Relaxed structures: amorphous Ge50Si8S42

A learned potential made each cell by melting and quenching, and DFT then relaxed it at 0 K.

A cell of the glass, with its volume free (50 Ge, 42 S and 8 Si atoms), relaxed in r2SCAN+rVV10:
100
Lattice="13.4588 0 0 0 13.4588 0 0 0 13.4588" pbc="T T T"
Ge 9.715 12.561 0.029
Si 12.288 6.621 0.065
S 4.682 7.209 0.092
Ge 2.87 3.221 0.251
S 11.374 8.483 0.364
Ge 3.883 9.528 0.444
S 2.705 0.923 0.489
S 11.318 4.769 0.489
S 6.817 10.116 1.034
Ge 7.694 7.957 1.427
Ge 6.41 4.04 1.526
S 9.558 2.237 1.776
S 4.58 2.842 1.78
S 0.15 6.669 1.794
Ge 5.351 12.196 1.806
Si 12.723 4.737 2.133
Ge 5.813 6.594 2.067
S 10.579 12.16 2.072
Ge 13.424 1.271 2.168
S 0.955 3.43 2.165
S 9.391 8.136 2.814
S 2.149 10.788 2.878
Ge 7.676 2.469 2.981
Ge 11.306 2.283 3.249
Ge 6.874 0.088 3.363
Ge 4.787 8.297 3.761
Ge 9.182 12.684 3.771
S 11.572 4.47 3.879
S 2.695 7.495 3.941
Ge 4.192 10.938 3.861
S 12.658 9.29 4.058
Si 0.766 10.609 4.532
S 0.354 12.694 4.737
S 4.48 4.683 4.778
Ge 8.475 8.704 4.817
S 7.99 3.517 4.923
Ge 10.5 0.855 5.082
Si 2.977 6.059 5.446
Ge 9.127 10.911 5.492
S 0.983 5.328 5.57
Ge 6.637 0.142 5.83
Ge 6.194 8.149 5.834
S 10.01 7.363 5.921
S 2.4 2.219 6.136
Ge 8.529 1.733 6.211
Ge 12.134 12.875 6.243
Ge 12.375 8.535 6.317
S 1.651 9.857 6.325
Ge 3.414 11.298 6.47
Ge 4.301 3.352 6.583
S 6.864 6.179 6.744
Ge 11.185 10.704 6.818
S 12.658 2.919 7.025
Si 1.133 3.719 6.956
Ge 7.332 11.595 7.038
S 3.527 6.966 7.311
Ge 5.492 1.436 7.528
Ge 5.444 10.006 7.453
Si 8.716 6.82 7.569
Ge 13.086 0.87 7.984
Ge 2.165 13.17 8.088
Ge 3.811 4.976 8.353
S 9.708 5.146 8.382
Ge 7.676 2.148 8.471
S 1.713 4.379 8.917
S 8.347 8.316 9.009
S 4.046 0.613 9.051
Ge 8.555 12.022 9.146
Ge 10.617 10.74 9.185
Ge 7.939 4.32 9.514
S 0.966 9.565 9.733
Ge 10.617 8.328 9.843
Ge 9.112 0.814 9.901
Ge 11.58 1.199 10.003
Ge 5.662 5.069 10.098
Ge 5.692 9.489 10.09
Ge 0.934 11.865 10.072
Ge 11.966 12.298 10.438
S 3.074 7.066 10.719
S 1.334 1.73 10.796
Ge 7.188 11.256 10.988
Si 2.296 8.991 11.213
Ge 5.37 7.245 11.286
S 5.295 3.277 11.406
Ge 12.811 2.942 11.481
S 8.901 4.159 11.532
S 3.969 10.331 11.463
S 13.304 6.433 11.687
S 6.217 13.059 12.025
Ge 8.153 0.798 12.239
Ge 9.811 8.675 12.215
S 1.453 11.991 12.282
S 11.548 11.601 12.549
Si 1.164 0.599 12.557
Ge 7.223 3.165 12.697
S 8.223 7.119 12.89
Ge 8.456 10.583 12.928
Ge 1.809 6.333 12.985
S 1.629 8.835 13.238
S 12.695 1.269 13.299

A cell of the glass, with its volume free (50 Ge, 42 S and 8 Si atoms), relaxed in r2SCAN+rVV10:
100
Lattice="13.2198 0 0 0 13.2198 0 0 0 13.2198" pbc="T T T"
S 6.205 1.099 0.136
Ge 9.419 10.834 0.348
Ge 12.375 0.583 0.353
Ge 11.79 5.513 0.432
Ge 6.94 7.381 0.405
S 6.288 5.019 0.749
Si 2.093 8.915 0.751
S 9.193 7.177 0.852
Ge 8.419 4.114 0.955
Ge 8.23 1.606 1.063
S 7.279 10.772 1.447
S 1.861 10.94 1.384
Ge 11.375 9.729 1.467
S 1.725 3.924 1.686
Ge 12.918 11.647 1.765
Ge 5.053 11.775 1.955
S 11.755 2.093 2.073
S 1.815 7.409 2.235
S 6.427 7.883 2.722
Ge 11.025 5.945 2.795
Si 0.235 3.122 2.88
S 4.706 2.461 3.071
Ge 8.851 4.836 3.311
Ge 8.01 0.933 3.409
Ge 11.259 8.343 3.509
Ge 7.561 9.828 3.492
Ge 5.571 0.43 3.648
S 9.378 12.328 3.645
Ge 4.102 10.271 3.738
Ge 3.234 8.001 3.916
S 1.29 1.722 4.13
S 12.609 4.65 4.193
Ge 0.052 11.66 4.222
Ge 7.168 6.423 4.336
S 9.315 8.954 4.543
Si 3.211 2.662 4.569
Ge 4.659 6.082 4.734
Ge 8.767 2.842 4.776
S 2.774 4.739 4.817
Ge 2.49 11.682 4.992
Ge 11.159 12.741 5.034
Ge 12.865 9.381 5.067
Ge 6.012 10.32 5.349
Ge 4.317 13.147 5.74
Ge 10.823 1.857 5.786
Ge 1.748 8.445 5.85
Ge 6.804 8.113 6.227
S 7.147 3.052 6.296
Ge 12.675 3.435 6.336
S 3.73 1.964 6.487
S 0.776 6.604 6.828
S 4.774 7.059 6.902
S 10.816 11.593 7.021
Si 2.45 10.443 7.066
Ge 1.802 4.46 7.307
Ge 8.073 4.932 7.344
S 10.358 7.841 7.281
Ge 11.843 9.533 7.326
Ge 5.727 11.921 7.413
Ge 8.508 11.267 7.564
S 11.25 4.662 7.679
S 9.956 1.368 7.869
S 1.058 11.694 8.031
Ge 8.425 8.706 8.111
S 4.267 10.216 8.112
Ge 5.85 5.588 8.402
Ge 12.189 0.781 8.961
Si 10.324 3.238 8.954
S 4.12 4.237 8.997
Ge 0.663 7.293 9.182
S 8.488 4.048 9.528
Ge 13.086 10.191 9.528
S 2.939 7.571 9.667
S 0.902 4.972 9.816
Ge 9.383 11.491 9.951
S 5.089 0.935 10.225
S 1.64 1.449 10.211
Si 2.922 5.561 10.247
Ge 8.426 7.252 10.301
S 6.061 6.779 10.369
S 11.597 12.099 10.353
S 11.462 2.484 10.554
S 8.632 0.345 10.998
S 11.104 8.623 11.074
Si 3.211 0.492 11.266
S 2.833 11.62 11.298
Si 6.531 0.041 11.549
Ge 8.991 9.51 11.493
Ge 5.749 4.484 11.626
S 6.314 11.14 11.552
S 3.551 5.159 12.219
Ge 0.976 2.134 12.338
S 0.941 8.352 12.308
Ge 9.597 5.469 12.43
Ge 4.383 11.044 12.81
Ge 0.829 4.651 12.9
Ge 9.821 0.078 13.148
Ge 12.043 7.999 13.067
S 2.971 1.332 13.204
S 4.096 8.859 13.209

A cell of the glass, with its volume free (50 Ge, 42 S and 8 Si atoms), relaxed in r2SCAN+rVV10:
100
Lattice="13.2883 0 0 0 13.2883 0 0 0 13.2883" pbc="T T T"
S 10.202 11.875 0.131
Ge 12.369 3.74 0.373
Ge 4.42 4.832 0.757
Ge 12.505 12.008 0.916
Si 9.849 9.898 0.959
S 7.696 9.91 1.127
Ge 5.043 2.45 1.176
S 7.293 2.179 1.312
Ge 6.701 5.818 1.313
S 4.051 8.621 1.273
Si 2.91 10.437 1.371
Ge 10.338 4.519 1.453
Ge 1.111 2.909 1.6
Ge 12.986 9.441 1.573
S 0.912 6.485 1.741
S 4.09 12.137 1.765
Ge 2.437 4.872 2.291
Ge 1.234 0.474 2.377
S 10.779 6.57 2.354
Ge 7.385 7.984 2.47
S 12.031 0.213 2.618
Ge 7.771 11.969 2.743
S 10.711 9.932 2.919
S 1.467 10.246 2.894
S 4.132 1.79 3.146
Si 7.762 3.027 3.221
S 9.869 3.144 3.173
Si 12.674 6.172 3.234
Ge 5.185 8.853 3.248
Ge 5.429 11.346 3.417
S 6.766 4.904 3.468
S 12.784 4.31 4.243
Ge 9.135 8.724 4.281
Ge 12.436 12.135 4.518
S 1.408 0.108 4.684
Ge 2.919 5.281 4.704
S 13.172 7.619 4.718
S 7.483 1.668 4.84
S 8.296 10.858 4.772
Ge 4.121 3.123 5.035
Ge 4.027 7.522 5.079
S 4.798 11.99 5.454
S 11.018 0.1 5.813
Ge 0.638 5.439 5.897
Ge 2.324 1.632 6.016
Ge 11.176 8.33 6.029
S 2.527 8.924 6.167
Ge 6.193 2.704 6.422
S 10.362 6.193 6.491
Ge 6.541 10.852 6.6
S 5.273 7.285 7.03
S 0.762 2.956 7.137
S 7.563 4.348 7.104
S 0.047 11.185 7.186
Si 11.468 12.258 7.537
S 7.335 12.883 7.646
Ge 3.373 0.235 7.778
Ge 12.144 5.75 7.807
Si 3.629 8.332 7.836
S 10.039 10.781 8.019
Ge 5.664 0.979 8.146
S 3.763 4.233 8.123
S 12.266 7.981 8.314
S 4.497 10.094 8.831
Si 2.009 3.266 8.885
S 11.671 0.345 9.131
Ge 7.258 5.209 9.209
S 2.418 7.256 9.258
Ge 0.675 10.848 9.318
Ge 2.935 11.714 9.379
Ge 9.237 6.976 9.52
S 7.728 9.535 9.529
S 2.367 1.299 9.572
Ge 8.648 11.759 9.699
S 10.368 3.076 9.939
Ge 0.489 8.468 9.919
Ge 5.069 4.359 10.027
Ge 11.098 5.176 9.987
Ge 5.543 1.944 10.473
Si 5.93 9.636 10.528
Ge 12.456 12.204 10.687
Ge 8.39 3.621 10.8
Ge 1.467 4.054 11.109
S 7.618 1.579 11.278
S 5.546 7.731 11.283
Ge 10.472 10.793 11.272
Ge 3.239 7.71 11.685
Ge 3.735 12.163 11.727
Ge 3.542 5.229 11.773
Ge 12.8 5.355 11.78
S 5.847 11.354 11.753
S 8.914 7.157 12.012
Ge 4.077 1.246 12.416
Ge 13.265 7.77 12.364
Ge 13.214 0.414 12.498
Ge 10.807 8.531 12.452
Ge 1.785 2.111 12.608
S 2.115 10.845 12.693
S 11.468 1.838 12.817
Ge 8.55 5.011 13.047

A cell of the glass, with its volume free (50 Ge, 42 S and 8 Si atoms), relaxed in r2SCAN+rVV10:
100
Lattice="13.3829 0 0 0 13.3829 0 0 0 13.3829" pbc="T T T"
Ge 5.472 1.378 0.047
S 12.779 3.188 0.027
S 4.721 3.572 0.128
S 11.157 6.104 0.142
S 5.547 11.729 0.169
Ge 11.31 11.346 0.412
Ge 8.926 3.316 0.69
Ge 7.782 8.716 0.719
S 2.034 1.794 0.964
S 7.751 5.25 0.974
Ge 1.584 6.802 1.116
S 8.703 13.004 1.145
Ge 2.547 10.357 1.278
S 12.966 12.73 1.294
Ge 7.447 1.511 1.397
Si 4.025 7.067 1.351
Ge 0.502 8.957 1.475
Ge 7.238 11.179 1.556
Ge 3.848 0.73 1.844
S 4.328 9.084 1.918
S 9.482 8.288 2.159
S 0.628 5.038 2.363
Ge 11.656 5.632 2.436
Ge 10.552 10.237 2.562
Ge 10.326 3.432 2.678
S 5.053 5.961 2.847
S 10.783 1.23 2.882
Ge 2.931 12.106 2.98
Ge 12.54 9.167 3.542
Ge 0.611 12.724 3.56
S 4.769 1.938 3.734
Ge 6.966 1.257 3.769
Ge 7.091 12.097 3.966
S 2.082 7.62 4.217
Ge 8.582 3.183 4.438
Si 1.13 5.723 4.407
Si 3.81 6.367 4.527
Ge 11.292 7.092 4.492
Ge 9.356 11.17 4.567
S 0.362 1.334 4.672
Ge 11.551 0.894 4.971
S 2.789 4.536 4.988
Ge 13.333 10.895 5.094
S 7.681 4.982 5.334
Ge 3.679 12.029 5.317
S 8.665 9.168 5.427
S 5.727 11.025 5.379
S 12.802 5.582 5.551
Ge 3.406 1.156 5.924
S 5.02 7.335 5.938
Ge 11.252 11.996 5.914
S 10.299 2.596 6.054
Ge 9.59 5.711 6.452
Ge 2.028 10.621 6.704
S 8.238 13.356 7.115
Si 9.04 8.931 7.504
S 5.042 0.804 7.593
Si 9.352 1.647 7.808
S 1.583 2.644 7.887
Ge 4.145 6.576 7.858
S 8.342 7.001 7.938
S 1.335 12.496 8.002
S 4.769 4.458 8.084
S 1.95 6.163 8.102
S 11.035 9.263 8.161
S 8.099 3.266 8.386
Ge 11.077 11.602 8.355
S 7.6 10.105 8.636
Si 2.716 4.264 8.702
Ge 3.143 9.745 8.901
S 10.891 1.099 9.037
Ge 8.741 12.097 8.957
S 4.765 8.118 9.301
Ge 4.138 0.423 9.586
Ge 13.183 12.061 9.627
Ge 2.082 1.756 9.915
S 1.383 8.75 9.96
S 12.228 4.656 10.447
Ge 4.034 11.487 10.462
Ge 7.652 2.936 10.583
S 2.677 3.756 10.765
Ge 7.3 8.639 10.809
Ge 0.102 0.765 10.977
Ge 6.005 1.171 11.009
S 7.02 5.07 10.986
Ge 7.661 12.707 11.051
Ge 0.628 10.408 11.228
Ge 11.877 2.595 11.329
Ge 6.179 10.849 11.513
Ge 10.955 7.86 11.703
Ge 9.585 2.211 11.99
S 9.214 9.381 12.142
S 1.159 6.194 12.374
Ge 2.498 11.483 12.418
Ge 9.717 13.08 12.392
Si 12.754 5.066 12.467
S 4.956 6.785 12.826
Si 6.157 4.993 12.942
Ge 12.513 9.423 12.873
Ge 1.194 0.085 13.129

A cell of the glass, with its volume free (50 Ge, 42 S and 8 Si atoms), relaxed in r2SCAN+rVV10:
100
Lattice="13.2653 0 0 0 13.2653 0 0 0 13.2653" pbc="T T T"
S 12.782 12.913 0.016
Ge 5.562 9.958 0.253
Ge 3.248 0.422 0.372
Ge 9.537 8.379 0.363
Ge 5.287 12.382 0.401
S 1.04 3.171 0.697
S 0.188 7.007 0.655
S 1.829 10.395 0.808
Ge 3.626 2.816 1.225
Ge 11.289 9.809 1.287
Ge 1.332 12.558 1.496
S 5.398 5.321 1.582
Ge 9.029 6.302 1.579
Ge 9.138 12.367 1.608
S 6.474 2.301 1.755
Ge 6.924 0.115 1.951
S 11.393 4.084 2.325
Ge 12.422 7.955 2.419
Ge 5.475 8.865 2.448
Ge 6.827 6.842 2.494
S 3.461 7.786 2.529
Si 0.076 3.165 2.588
Si 2.352 9.534 2.699
S 8.537 10.457 2.809
S 12.85 1.202 3.158
Ge 10.75 11.382 3.22
Ge 10.929 6.08 3.272
S 3.704 1.792 3.643
S 0.553 9.232 3.76
S 3.522 11.046 3.792
S 9.349 1.675 3.903
S 1.148 4.231 4.046
Ge 5.947 2.476 4.098
S 6.438 0.008 4.28
S 6.616 5.786 4.477
Ge 5.865 10.286 4.505
Ge 1.553 12.075 4.612
Ge 11.467 2.106 4.886
Ge 2.478 2.845 5.248
Si 8.341 0.446 5.276
S 10.385 5.606 5.442
S 1.259 6.822 5.612
S 9.353 11.929 5.838
S 4.993 8.433 6.031
S 8.309 8.568 6.025
S 11.486 8.94 5.985
Si 6.763 7.114 6.108
Ge 11.223 13.231 6.203
Ge 2.337 0.572 6.305
S 3.708 4.453 6.293
Si 10.099 7.434 6.516
Ge 1.118 10.511 6.641
Ge 0.181 8.254 6.937
S 7.786 1.457 7.063
Si 2 5.488 7.103
S 6.964 5.64 7.581
Ge 12.746 11.993 7.638
S 0.574 4.113 7.771
S 6.149 11.818 7.818
Ge 9.911 1.18 7.9
S 0.754 0.626 7.953
Ge 5.003 9.737 7.969
Ge 3.989 13.01 8.117
Ge 2.869 10.825 8.302
S 10.534 3.24 8.556
S 10.234 6.958 8.569
S 2.695 6.738 8.737
Ge 0.521 7.469 9.32
Ge 5.581 5.836 9.435
Ge 10.228 9.08 9.648
Ge 5.875 8.335 9.72
Ge 9.691 12.94 9.841
S 7.406 3.223 9.921
Ge 11.9 11.453 9.891
Ge 7.361 12 9.933
Ge 4.035 1.376 10.028
Ge 1.447 4.172 10.02
Ge 7.848 9.588 10.268
Si 9.481 3.066 10.371
S 13.127 5.828 10.642
Ge 0.357 9.623 10.67
S 13.011 2.238 10.834
Ge 2.604 10.525 10.761
Ge 0.211 0 11.024
Ge 2.653 12.975 11.307
Ge 5.883 0.215 11.45
S 9.741 1.233 11.499
Ge 4.387 8.965 11.586
S 10.152 4.545 11.744
S 10.75 7.887 11.685
S 7.043 6.311 11.928
Ge 6.76 2.634 12.054
S 4.68 3.731 12.063
S 3.529 6.908 12.196
Ge 7.829 9.762 12.69
S 8.978 11.697 12.692
Si 5.181 5.703 12.78
Ge 12.688 8.814 12.766
Ge 8.291 4.603 13.038
Ge 12.228 2.153 13.082

A cell of the glass, with its volume free (50 Ge, 42 S and 8 Si atoms), relaxed in r2SCAN+rVV10:
100
Lattice="13.3036 0 0 0 13.3036 0 0 0 13.3036" pbc="T T T"
Ge 5.939 6.981 0.149
S 8.313 12.932 0.226
S 0.94 0.699 0.265
Ge 4.043 10.865 0.305
S 5.109 4.18 0.366
Ge 8.94 5.742 0.725
Ge 10.507 2.528 1.037
Ge 6.426 2.403 1.14
S 1.698 5.134 1.067
Ge 12.813 12.429 1.057
Ge 11.39 5.996 1.185
S 0.846 8.806 1.217
Ge 12.807 3.952 1.344
S 9.691 9.904 1.303
Ge 10.663 0.086 2.035
S 7.431 6.669 1.998
Si 1.741 6.833 2.223
Ge 12.22 8.071 2.366
Ge 4.315 1.349 2.697
S 3.722 7.359 2.735
Ge 3.291 11.099 2.655
Ge 1.068 12.154 2.969
Ge 9.854 11.269 3.146
S 4.964 12.492 3.231
Ge 13.228 2.674 3.462
Ge 1.898 1.152 3.626
S 9.08 3.322 3.666
S 0.351 6.925 3.808
S 11.786 0.897 3.921
Ge 3.325 9.143 4.173
Ge 11.316 9.519 4.196
S 13.24 10.753 4.519
Ge 7.79 11.453 4.633
S 6.143 5.266 4.838
S 7.233 8.592 4.832
S 8.314 0.447 5.003
S 5.134 1.892 4.984
Si 8.119 4.427 5.175
S 9.553 5.989 5.335
Ge 10.147 1.99 5.437
S 12.956 3.836 5.409
S 2.874 4.595 5.39
Si 4.842 3.826 5.724
Ge 1.316 9.259 5.742
Ge 5.264 9.082 5.798
S 1.903 1.155 5.919
S 2.183 11.444 6.238
Si 1.469 3.167 6.287
Ge 8.522 7.612 6.441
Ge 6.882 1.211 6.666
S 5.733 11.175 6.666
S 10.293 8.923 6.828
Ge 9.094 10.862 6.888
S 8.108 3.328 6.991
S 11.003 12.137 7.279
Ge 3.783 11.437 7.728
Ge 5.088 7.784 7.947
Ge 4.952 3.804 8.138
S 1.683 6.763 8.075
S 1.229 3.202 8.422
S 11.777 5.472 8.472
Ge 7.442 7.701 8.636
Ge 3.759 5.898 8.784
Ge 1.109 10.039 8.83
S 11.465 1.692 8.929
S 8.278 0.17 8.974
Si 10.411 13.128 9.026
Ge 3.216 2.341 9.064
Ge 8.02 10.096 9.166
Ge 4.239 9.613 9.301
Si 0.008 6.632 9.397
Ge 3.588 13.22 9.364
S 12.409 8.669 9.468
Ge 6.587 3.81 9.999
Ge 8.113 5.793 10.079
Ge 10.51 5.104 10.328
S 1.656 12.341 10.35
Ge 8.151 1.927 10.465
Si 10.427 2.669 10.527
S 2.432 8.911 10.552
Ge 6.024 10.543 10.678
S 10.978 12.084 10.813
S 4.115 6.128 11.035
Ge 9.584 10.286 11.066
Ge 5.314 12.879 11.131
S 3.224 2.709 11.312
S 0.519 6.057 11.361
Si 4.787 4.126 11.583
Ge 11.546 8.861 11.63
Ge 2.15 10.728 11.959
Ge 11.705 6.428 12.094
S 8.097 6.902 12.13
Ge 6.904 1.009 12.341
S 11.217 1.65 12.26
Ge 0.119 2.584 12.46
Ge 6.044 9.557 12.947
Ge 13.201 10.311 12.924
Ge 8.225 10.738 13.117
S 4.12 13.042 13.067
S 8.642 3.6 13.302
